Relaxed structures from a DFT study of these cases:
- an O vacancy with added H near the interface of SiO2 on Si(001) (model 2)
- an O vacancy near the interface of SiO2 on Si(001) (model 2)

They can include metastable forms and reference structures, such as a clean host or a free molecule. Learned potentials proposed many of the starting structures, and made any amorphous part.

A periodic cell (H7O83Si167, net moment 1 μB), relaxed in r2SCAN:
257
Lattice="12.1738 0 0 0 12.1738 0 0.0833 -0.0539 29.9199" pbc="T T T"
H 12.115 8.179 0.054
Si 9.059 6.948 0.203
Si 7.022 10.746 0.538
Si 4.093 5.246 0.663
O 7.843 7.934 0.656
Si 0.927 0.409 0.81
O 8.593 5.576 0.925
H 3.516 1.232 1.115
Si 10.048 3.008 1.087
O 3.843 6.796 1.053
Si 11.154 7.755 1.088
O 2.035 11.422 1.137
Si 4.902 1.759 1.217
Si 0.011 4.096 1.217
Si 10.902 11.644 1.254
Si 7.307 8.841 1.935
O 2.973 9.101 1.882
Si 6.137 0.053 2.209
Si 8.722 4.591 2.229
Si 1.123 2.334 2.294
Si 4.726 3.759 2.366
Si 3.526 7.65 2.41
Si 9.911 1.149 2.477
Si 12.042 6.067 2.461
Si 10.982 9.655 2.461
Si 2.501 10.566 2.451
Si 6.727 4.275 3.532
Si 5.575 8.001 3.5
Si 7.919 0.663 3.631
Si 9.02 9.19 3.617
Si 4.341 11.5 3.611
Si 2.945 3.008 3.676
Si 1.782 6.678 3.702
Si 10.26 5.458 3.819
Si 0.623 10.226 3.825
Si 11.636 1.812 3.872
Si 6.117 6.13 4.893
Si 3.666 1.167 4.974
Si 7.298 2.48 4.987
Si 2.379 4.841 5.048
Si 9.624 7.351 5.042
Si 4.926 9.717 5.01
Si 8.478 10.997 5.013
Si 0.036 12.108 5.13
Si 10.958 3.655 5.157
Si 1.206 8.433 5.165
Si 5.478 1.832 6.346
Si 4.278 5.484 6.305
Si 1.882 0.569 6.419
Si 9.098 3.035 6.428
Si 7.842 6.71 6.404
Si 11.484 7.892 6.431
Si 3.088 9.099 6.395
Si 6.69 10.365 6.401
Si 10.318 11.546 6.402
Si 0.603 4.274 6.482
Si 6.084 0.016 7.74
Si 4.872 3.662 7.71
Si 3.667 7.28 7.738
Si 9.721 1.195 7.77
Si 1.234 2.405 7.772
Si 8.486 4.878 7.763
Si 12.127 6.094 7.814
Si 7.265 8.54 7.768
Si 10.916 9.735 7.778
Si 2.473 10.923 7.772
Si 7.903 0.585 9.125
Si 11.565 1.792 9.125
Si 3.059 3.039 9.107
Si 6.673 4.254 9.125
Si 1.821 6.724 9.11
Si 5.449 7.927 9.129
Si 9.089 9.134 9.131
Si 0.601 10.346 9.102
Si 4.284 11.569 9.123
Si 10.303 5.471 9.153
Si 2.443 4.882 10.438
Si 3.647 1.2 10.487
Si 7.266 2.396 10.473
Si 10.92 3.616 10.474
Si 6.083 6.11 10.468
Si 9.707 7.327 10.488
Si 1.207 8.55 10.486
Si 4.868 9.761 10.504
Si 8.508 10.95 10.518
Si 12.178 12.143 10.508
Si 9.083 2.985 11.83
Si 0.606 4.266 11.764
Si 4.263 5.495 11.811
Si 7.889 6.74 11.848
Si 11.53 7.961 11.836
Si 3.018 9.203 11.849
Si 1.84 0.569 11.877
Si 5.455 1.783 11.865
Si 6.69 10.349 11.889
Si 10.353 11.533 11.883
Si 1.232 2.458 13.122
Si 8.45 4.851 13.109
Si 12.132 6.092 13.091
Si 3.679 7.364 13.118
Si 9.697 1.171 13.228
Si 4.878 3.658 13.162
Si 7.365 8.568 13.273
Si 10.984 9.745 13.317
Si 6.014 12.13 13.279
Si 2.419 10.945 13.354
Si 10.281 5.425 14.398
Si 1.795 6.777 14.361
Si 11.588 1.857 14.461
Si 3.051 3.056 14.489
Si 6.692 4.255 14.544
Si 5.493 7.944 14.522
Si 7.854 0.526 14.607
Si 9.183 9.162 14.729
Si 0.593 10.362 14.785
Si 4.248 11.501 14.77
Si 2.357 4.962 15.664
Si 10.935 3.663 15.803
Si 5.932 6.071 15.793
Si 7.357 2.436 15.881
Si 9.803 7.168 15.863
Si 12.143 0.187 15.994
Si 3.627 1.303 15.951
Si 1.256 8.388 16.013
Si 4.901 9.57 16.13
Si 8.505 10.991 16.153
O 8.525 6.777 16.877
Si 0.445 4.768 16.992
Si 3.964 6 17.008
Si 11.803 7.056 17.115
Si 10.103 0.291 17.216
Si 5.506 1.981 17.211
Si 9.332 2.605 17.18
Si 1.721 1.092 17.314
Si 3.252 8.271 17.306
Si 6.786 9.965 17.544
H 8.705 6.167 17.602
O 5.21 3.327 18.074
H 2.083 0.085 18.341
O 5.947 0.851 18.289
Si 1.345 3.2 18.481
O 9.167 3.372 18.655
Si 4.197 4.429 18.687
O 11.39 7.452 18.663
O 10.486 9.955 18.751
O 3.017 8.551 18.916
Si 5.975 11.584 19.008
O 2.791 3.701 19.063
Si 10.621 11.502 19.254
Si 7.342 8.423 19.367
O 6.395 7.082 19.473
O 8.921 7.986 19.5
Si 10.455 8.502 19.456
O 4.487 11.295 19.595
O 0.396 2.967 19.771
O 12.124 11.755 19.835
O 4.88 4.968 20.048
Si 8.928 3.1 20.241
O 6.96 11.633 20.297
O 8.008 1.792 20.412
Si 3.001 8.323 20.523
O 9.591 11.8 20.479
Si 5.463 6.362 20.611
H 7.022 9.192 20.589
O 2.367 0.039 20.834
O 11.142 8.712 20.898
Si 8.178 0.275 20.953
O 10.307 2.764 21.003
O 8.237 4.373 20.965
O 4.201 7.32 20.969
O 1.542 7.805 20.992
Si 3.668 11.253 20.984
Si 11.899 2.746 21.212
Si 0.788 12.122 21.177
O 3.224 9.732 21.265
Si 0.098 7.899 21.724
O 0.235 1.333 21.792
O 11.697 6.393 21.817
O 6.36 5.95 21.903
O 4.596 11.71 22.218
O 0.101 3.869 22.288
Si 7.351 4.72 22.291
O 0.643 10.98 22.283
H 8.113 0.212 22.415
O 6.573 3.362 22.73
Si 12 5.3 22.956
O 0.159 8.627 23.178
O 8.258 5.16 23.563
Si 12.228 10.203 23.552
O 1.152 5.79 23.716
Si 4.605 -0.011 23.764
O 4.954 1.558 23.774
O 10.708 10.721 23.779
O 10.813 5.303 24.034
Si 6.115 2.615 24.095
O 3.142 11.886 24.398
Si 9.429 4.761 24.615
O 5.711 11.385 24.631
O 9.575 3.149 24.732
O 7.345 1.829 24.814
O 8.207 10.624 24.767
O 5.61 6.343 24.949
O 0.955 10.5 24.872
O 3.244 5.194 24.995
O 6.321 8.867 24.952
Si 9.729 11.074 25.019
O 5.512 3.734 25.08
O 9.676 0.515 25.23
Si 1.662 5.394 25.183
Si 6.73 10.377 25.35
Si 8.845 1.893 25.437
Si 4.75 5.082 25.49
Si 2.384 10.969 25.484
O 0.977 3.97 25.598
Si 6.042 7.589 25.881
O 3.301 9.694 25.878
O 9.182 5.435 26.069
O 1.302 6.609 26.197
O 10.307 10.159 26.218
O 2.915 2.458 26.556
O 7.371 7.233 26.728
O 0.452 1.549 26.807
Si 1.375 2.905 26.761
O 4.847 7.896 26.925
O 2.156 11.755 26.876
O 8.763 2.217 27.016
O 6.676 10.527 26.981
O 4.728 5.15 27.107
H 3.619 2.641 27.188
Si 8.27 6.009 27.276
Si 3.725 8.989 27.282
O 12.019 8.49 27.488
Si 1.094 7.422 27.586
Si 11.129 9.863 27.565
Si 0.903 0.224 27.662
O 7.3 4.8 27.77
O 12.009 11.199 27.839
O 2.423 8.291 27.937
O 5.421 2.91 28.079
O 1.128 3.686 28.139
Si 5.762 4.502 28.152
O 5.499 0.287 28.258
O 4.415 10.048 28.31
Si 5.831 10.86 28.353
O 9.279 0.143 28.489
Si 8.869 1.711 28.531
O 9.15 6.58 28.516
O 0.912 6.272 28.73
O 10.006 9.779 28.757
Si 5.855 1.666 29.039
O 1.267 0.739 29.159
O 7.449 1.81 29.292
Si 1.299 4.779 29.295
O 9.868 2.643 29.395
O 5.477 5.126 29.606
Si 9.389 11.086 29.578
O 2.871 4.711 29.746

A periodic cell (H7O83Si167, net moment 1 μB), relaxed in r2SCAN:
257
Lattice="12.1738 0 0 0 12.1738 0 0.0833 -0.0539 29.9199" pbc="T T T"
H 12.115 8.184 0.051
Si 9.061 6.953 0.201
Si 7.023 10.749 0.532
Si 4.096 5.247 0.661
O 7.844 7.938 0.654
Si 0.929 0.41 0.802
O 8.593 5.579 0.919
H 3.516 1.234 1.108
Si 10.047 3.012 1.078
O 3.843 6.796 1.052
Si 11.155 7.76 1.085
O 2.035 11.424 1.134
Si 4.902 1.76 1.211
Si 0.011 4.1 1.214
Si 10.902 11.647 1.249
Si 7.305 8.845 1.931
O 2.971 9.102 1.879
Si 6.135 0.055 2.205
Si 8.721 4.595 2.223
Si 1.121 2.336 2.287
Si 4.726 3.759 2.364
Si 3.525 7.652 2.408
Si 2.5 10.567 2.448
Si 9.906 1.154 2.468
Si 12.041 6.071 2.457
Si 10.981 9.66 2.458
Si 6.725 4.281 3.528
Si 5.572 8.006 3.499
Si 7.914 0.671 3.627
Si 9.017 9.198 3.613
Si 4.339 11.502 3.608
Si 2.942 3.01 3.672
Si 1.78 6.681 3.699
Si 10.257 5.466 3.812
Si 0.621 10.23 3.821
Si 11.63 1.818 3.862
Si 6.112 6.134 4.892
Si 3.661 1.17 4.97
Si 7.292 2.487 4.985
Si 2.375 4.843 5.045
Si 9.62 7.359 5.035
Si 4.922 9.721 5.01
Si 8.474 11.005 5.009
Si 10.955 3.662 5.147
Si 0.029 12.114 5.12
Si 1.203 8.436 5.16
Si 5.468 1.842 6.346
Si 4.271 5.488 6.304
Si 1.872 0.574 6.409
Si 9.096 3.045 6.42
Si 7.839 6.717 6.4
Si 11.479 7.9 6.425
Si 3.083 9.101 6.394
Si 6.686 10.374 6.399
Si 10.314 11.555 6.396
Si 0.597 4.279 6.478
Si 6.08 0.027 7.736
Si 4.857 3.669 7.716
Si 3.66 7.282 7.739
Si 9.723 1.209 7.761
Si 1.226 2.408 7.766
Si 8.483 4.886 7.758
Si 12.12 6.101 7.807
Si 7.262 8.547 7.764
Si 10.91 9.742 7.771
Si 2.456 10.927 7.761
Si 7.907 0.602 9.113
Si 11.565 1.798 9.125
Si 3.035 3.052 9.116
Si 6.669 4.261 9.116
Si 1.807 6.732 9.111
Si 5.445 7.931 9.123
Si 9.088 9.14 9.127
Si 0.589 10.351 9.102
Si 4.264 11.586 9.101
Si 10.299 5.478 9.15
Si 3.634 1.207 10.48
Si 7.275 2.41 10.467
Si 10.926 3.625 10.471
Si 2.404 4.896 10.455
Si 6.083 6.111 10.463
Si 9.703 7.332 10.488
Si 1.185 8.555 10.489
Si 4.843 9.777 10.472
Si 8.514 10.969 10.5
Si 12.173 12.147 10.513
Si 5.456 1.791 11.839
Si 9.1 2.994 11.823
Si 0.567 4.296 11.814
Si 4.249 5.499 11.79
Si 7.89 6.735 11.848
Si 3.001 9.22 11.831
Si 6.665 10.39 11.826
Si 1.832 0.581 11.884
Si 11.516 7.957 11.856
Si 10.352 11.529 11.893
Si 1.227 2.472 13.136
Si 4.868 3.654 13.129
Si 8.492 4.852 13.123
Si 3.635 7.366 13.079
Si 9.707 1.18 13.223
Si 12.066 6.114 13.18
Si 7.309 8.613 13.187
Si 10.954 9.727 13.337
Si 6.013 12.145 13.256
Si 2.411 10.949 13.358
Si 1.796 6.769 14.369
Si 5.442 7.983 14.44
Si 11.586 1.873 14.475
Si 3.071 3.054 14.483
Si 6.689 4.239 14.483
Si 7.855 0.543 14.582
Si 10.226 5.487 14.564
Si 9.078 9.186 14.679
Si 0.581 10.355 14.791
Si 4.259 11.511 14.758
Si 2.494 4.988 15.669
Si 6.145 6.161 15.698
Si 7.393 2.454 15.849
Si 10.977 3.676 15.858
Si 9.115 7.128 15.857
Si 12.158 0.191 15.996
Si 3.662 1.31 15.952
Si 1.317 8.39 16.014
Si 4.927 9.584 16.109
Si 8.493 11.012 16.123
O 7.597 6.656 16.352
Si 0.594 4.685 17.012
Si 4.154 6.033 17.001
Si 10.112 0.273 17.202
Si 5.566 1.983 17.197
Si 9.354 2.59 17.188
Si 12.079 6.928 17.177
H 9.772 7.331 17.155
Si 1.77 1.035 17.324
Si 3.317 8.266 17.303
Si 6.809 9.97 17.528
O 5.324 3.339 18.062
H 2.138 -0.029 18.291
O 6.002 0.849 18.273
Si 1.464 3.135 18.515
O 11.485 7.396 18.634
O 9.132 3.303 18.67
Si 4.303 4.432 18.675
O 10.581 9.912 18.698
O 3.065 8.541 18.911
O 2.916 3.668 19.044
Si 5.998 11.584 19
Si 10.649 11.459 19.223
Si 7.415 8.414 19.336
O 8.986 7.943 19.402
Si 10.524 8.454 19.393
O 6.423 7.113 19.473
O 4.503 11.317 19.579
O 0.538 2.959 19.829
O 12.14 11.763 19.813
O 4.956 4.971 20.05
Si 8.959 3.065 20.264
O 6.97 11.62 20.296
O 9.605 11.71 20.446
O 8.073 1.747 20.509
Si 3.041 8.317 20.519
Si 5.512 6.375 20.614
H 7.173 9.2 20.564
O 2.378 0.028 20.826
O 11.172 8.662 20.854
Si 8.217 0.203 20.969
O 10.382 2.771 20.955
O 8.276 4.338 20.995
O 4.235 7.312 20.975
O 1.58 7.803 20.989
Si 3.69 11.257 20.973
Si 11.961 2.732 21.228
Si 0.799 12.103 21.166
O 3.266 9.73 21.253
Si 0.126 7.871 21.704
O 0.248 1.301 21.809
O 11.744 6.357 21.798
O 6.419 5.969 21.9
O 0.647 10.94 22.25
O 4.613 11.725 22.207
O 0.131 3.838 22.332
Si 7.375 4.715 22.299
H 8.164 0.075 22.426
O 6.557 3.378 22.731
Si 12.025 5.286 22.962
O 0.152 8.602 23.158
Si 12.234 10.18 23.531
O 8.268 5.144 23.584
O 1.17 5.791 23.724
Si 4.617 -0.01 23.758
O 4.962 1.56 23.785
O 10.719 10.71 23.767
O 10.826 5.311 24.027
Si 6.125 2.618 24.096
O 3.154 11.875 24.385
Si 9.453 4.755 24.623
O 5.725 11.382 24.619
O 9.611 3.144 24.739
O 7.37 1.833 24.789
O 0.969 10.48 24.844
O 8.22 10.618 24.763
O 5.614 6.341 24.943
O 6.332 8.865 24.947
O 3.257 5.177 25.003
Si 9.743 11.066 25.01
O 5.532 3.728 25.1
O 9.692 0.508 25.223
Si 1.677 5.389 25.19
Si 6.741 10.375 25.343
Si 8.864 1.888 25.428
Si 4.764 5.078 25.494
Si 2.39 10.958 25.468
O 0.984 3.97 25.603
Si 6.053 7.586 25.875
O 3.309 9.687 25.87
O 9.207 5.427 26.079
O 1.32 6.606 26.203
O 10.322 10.151 26.208
O 2.915 2.447 26.572
O 7.385 7.226 26.715
O 0.452 1.548 26.805
Si 1.377 2.903 26.766
O 4.863 7.898 26.924
O 2.151 11.747 26.856
O 8.762 2.208 27.007
O 6.684 10.53 26.974
O 4.743 5.158 27.111
H 3.624 2.654 27.19
Si 8.284 6.008 27.275
Si 3.736 8.988 27.277
O 12.031 8.49 27.487
Si 1.107 7.422 27.589
Si 11.137 9.859 27.561
Si 0.907 0.22 27.653
O 7.313 4.801 27.776
O 12.011 11.198 27.836
O 2.437 8.291 27.937
O 5.429 2.916 28.08
O 1.125 3.687 28.141
Si 5.774 4.507 28.156
O 5.506 0.291 28.251
O 4.422 10.053 28.301
Si 5.837 10.864 28.345
O 9.284 0.143 28.485
Si 8.872 1.711 28.524
O 9.158 6.589 28.514
O 0.92 6.275 28.734
O 10.009 9.778 28.749
Si 5.86 1.668 29.036
O 1.277 0.733 29.15
O 7.455 1.81 29.291
Si 1.304 4.78 29.295
O 9.87 2.646 29.386
O 5.485 5.129 29.61
Si 9.393 11.085 29.572
O 2.877 4.709 29.741

A periodic cell (H7O83Si167, charge -1), relaxed in r2SCAN:
257
Lattice="12.1738 0 0 0 12.1738 0 0.0833 -0.0539 29.9199" pbc="T T T"
H 12.114 8.183 0.055
Si 9.065 6.949 0.204
Si 7.024 10.746 0.539
Si 4.099 5.245 0.667
O 7.846 7.932 0.656
Si 0.931 0.409 0.81
O 8.599 5.572 0.918
H 3.518 1.234 1.11
Si 10.053 3.01 1.088
O 3.844 6.795 1.054
Si 11.157 7.756 1.092
O 2.039 11.421 1.136
Si 4.904 1.759 1.219
Si 0.016 4.098 1.223
Si 10.906 11.644 1.254
Si 7.309 8.84 1.937
O 2.976 9.1 1.88
Si 6.138 0.053 2.211
Si 8.726 4.593 2.229
Si 1.127 2.334 2.296
Si 4.73 3.759 2.37
Si 3.529 7.65 2.413
Si 9.913 1.15 2.475
Si 12.046 6.069 2.465
Si 10.985 9.657 2.464
Si 2.504 10.565 2.452
Si 6.731 4.278 3.534
Si 5.577 8.002 3.503
Si 7.921 0.665 3.631
Si 9.021 9.191 3.619
Si 4.342 11.499 3.615
Si 2.949 3.008 3.681
Si 1.786 6.68 3.707
Si 10.261 5.462 3.82
Si 0.627 10.226 3.827
Si 11.637 1.814 3.872
Si 6.119 6.132 4.899
Si 3.668 1.167 4.978
Si 7.302 2.481 4.988
Si 9.627 7.354 5.045
Si 4.928 9.717 5.015
Si 8.48 10.998 5.015
Si 2.382 4.842 5.054
Si 0.037 12.11 5.129
Si 10.96 3.657 5.157
Si 1.21 8.435 5.17
Si 5.482 1.833 6.349
Si 4.281 5.485 6.313
Si 1.881 0.569 6.42
Si 9.102 3.038 6.43
Si 7.845 6.712 6.409
Si 11.487 7.895 6.434
Si 3.091 9.099 6.403
Si 6.693 10.366 6.405
Si 10.321 11.547 6.403
Si 0.604 4.276 6.486
Si 6.087 0.017 7.743
Si 4.878 3.662 7.715
Si 9.725 1.196 7.77
Si 1.233 2.405 7.775
Si 8.49 4.88 7.767
Si 12.132 6.097 7.818
Si 3.671 7.282 7.751
Si 7.268 8.542 7.774
Si 10.919 9.737 7.781
Si 2.469 10.926 7.775
Si 7.909 0.586 9.126
Si 11.566 1.791 9.131
Si 3.06 3.038 9.107
Si 6.68 4.257 9.13
Si 1.821 6.727 9.122
Si 5.456 7.927 9.141
Si 9.094 9.136 9.137
Si 0.601 10.344 9.111
Si 4.28 11.575 9.12
Si 10.308 5.476 9.157
Si 2.453 4.881 10.438
Si 3.65 1.203 10.49
Si 7.275 2.396 10.474
Si 10.924 3.619 10.475
Si 6.098 6.109 10.483
Si 9.71 7.33 10.496
Si 1.204 8.553 10.505
Si 4.856 9.77 10.5
Si 8.509 10.952 10.522
Si 12.176 12.141 10.518
Si 9.086 3.003 11.834
Si 0.616 4.259 11.76
Si 4.269 5.493 11.816
Si 1.845 0.556 11.881
Si 5.458 1.805 11.864
Si 7.904 6.749 11.868
Si 11.524 7.962 11.857
Si 3.023 9.193 11.862
Si 6.676 10.365 11.875
Si 10.349 11.532 11.899
Si 1.252 2.449 13.121
Si 8.437 4.851 13.137
Si 12.145 6.08 13.09
Si 3.7 7.36 13.13
Si 9.706 1.188 13.23
Si 4.92 3.677 13.178
Si 6.008 -0.025 13.267
Si 7.305 8.584 13.26
Si 10.957 9.74 13.353
Si 2.418 10.932 13.369
Si 10.33 5.335 14.379
Si 1.817 6.739 14.351
Si 11.623 1.817 14.464
Si 3.083 3.045 14.473
Si 7.823 0.634 14.589
Si 6.66 4.404 14.601
Si 5.505 7.861 14.563
Si 9.053 9.325 14.716
Si 0.595 10.32 14.809
Si 4.261 11.494 14.77
Si 2.447 4.949 15.663
Si 11.013 3.617 15.816
Si 3.666 1.303 15.945
Si 7.369 2.545 15.854
O 9.277 8.188 15.884
Si 12.168 0.158 16.007
Si 6.275 6.231 16.043
Si 1.291 8.331 16.011
Si 4.915 9.556 16.104
Si 8.446 11.126 16.127
Si 9.91 6.705 16.163
Si 4.105 5.99 16.937
Si 0.564 4.683 17.008
H 9.054 5.951 17.116
Si 10.109 0.315 17.203
Si 5.555 2.004 17.199
Si 9.349 2.627 17.169
Si 11.964 6.933 17.2
Si 1.776 1.042 17.324
Si 3.296 8.228 17.29
Si 6.796 9.972 17.514
O 5.254 3.307 18.119
O 6.022 0.844 18.237
H 2.144 -0.013 18.301
Si 1.439 3.144 18.511
O 9.185 3.342 18.666
Si 4.252 4.458 18.665
O 11.614 7.481 18.722
O 10.568 9.95 18.728
O 3.035 8.516 18.904
Si 5.991 11.591 18.983
O 2.862 3.705 19.088
Si 10.637 11.5 19.228
O 9.031 7.901 19.264
Si 7.472 8.436 19.297
Si 10.542 8.479 19.395
O 6.431 7.192 19.543
O 4.489 11.363 19.574
O 0.483 2.931 19.806
O 12.13 11.793 19.827
O 4.94 5.022 20.022
Si 8.956 3.1 20.248
O 6.952 11.649 20.292
O 8.054 1.786 20.465
Si 3.012 8.329 20.51
H 7.373 9.247 20.531
O 9.595 11.763 20.454
Si 5.491 6.411 20.62
O 2.368 0.063 20.846
Si 8.195 0.249 20.949
O 11.1 8.69 20.901
O 10.351 2.807 21.002
O 8.251 4.367 20.977
O 4.204 7.333 20.997
O 1.546 7.844 21.004
Si 3.676 11.28 20.96
Si 11.939 2.745 21.225
O 3.244 9.755 21.224
Si 0.788 12.131 21.176
Si 0.089 7.902 21.709
O 0.226 1.322 21.83
O 11.723 6.382 21.809
O 6.377 5.966 21.917
O 4.6 11.721 22.21
O 0.15 3.865 22.307
Si 7.356 4.726 22.287
O 0.643 10.964 22.262
H 8.136 0.146 22.41
O 6.565 3.374 22.732
Si 12.021 5.299 22.953
O 0.133 8.623 23.173
Si 12.226 10.2 23.535
O 8.259 5.153 23.573
O 1.158 5.805 23.731
Si 4.609 -0.007 23.754
O 4.956 1.562 23.784
O 10.713 10.737 23.776
O 10.823 5.298 24.023
Si 6.119 2.621 24.093
O 3.149 11.886 24.395
Si 9.44 4.761 24.612
O 5.715 11.386 24.624
O 9.589 3.15 24.744
O 7.352 1.835 24.809
O 8.213 10.626 24.766
O 0.96 10.495 24.855
O 3.251 5.191 25.005
O 5.614 6.345 24.953
O 6.326 8.87 24.952
Si 9.735 11.077 25.016
O 5.52 3.733 25.092
O 9.678 0.516 25.242
Si 1.669 5.398 25.191
Si 6.734 10.382 25.344
Si 8.848 1.896 25.439
Si 4.758 5.083 25.494
Si 2.385 10.967 25.473
O 0.983 3.975 25.606
Si 6.049 7.593 25.881
O 3.302 9.693 25.875
O 9.197 5.44 26.068
O 1.314 6.61 26.211
O 10.313 10.155 26.212
O 2.915 2.454 26.578
O 7.38 7.237 26.726
O 0.453 1.553 26.81
Si 1.377 2.91 26.77
O 4.856 7.903 26.928
O 2.152 11.752 26.866
O 8.757 2.218 27.019
O 6.681 10.533 26.977
O 4.737 5.155 27.112
H 3.625 2.661 27.195
Si 8.281 6.014 27.273
Si 3.731 8.996 27.281
O 12.027 8.495 27.492
Si 1.103 7.427 27.596
Si 11.132 9.865 27.563
Si 0.906 0.225 27.659
O 7.309 4.806 27.77
O 12.007 11.204 27.835
O 2.432 8.299 27.943
O 5.431 2.916 28.084
O 1.123 3.694 28.145
Si 5.772 4.508 28.156
O 5.512 0.294 28.257
O 4.42 10.059 28.304
Si 5.839 10.866 28.351
O 9.28 0.148 28.492
Si 8.872 1.716 28.534
O 9.158 6.587 28.515
O 0.922 6.279 28.742
O 10.006 9.783 28.752
Si 5.862 1.671 29.045
O 1.274 0.735 29.156
O 7.456 1.818 29.302
Si 1.305 4.783 29.303
O 9.875 2.648 29.393
O 5.485 5.131 29.61
Si 9.392 11.088 29.58
O 2.88 4.709 29.742
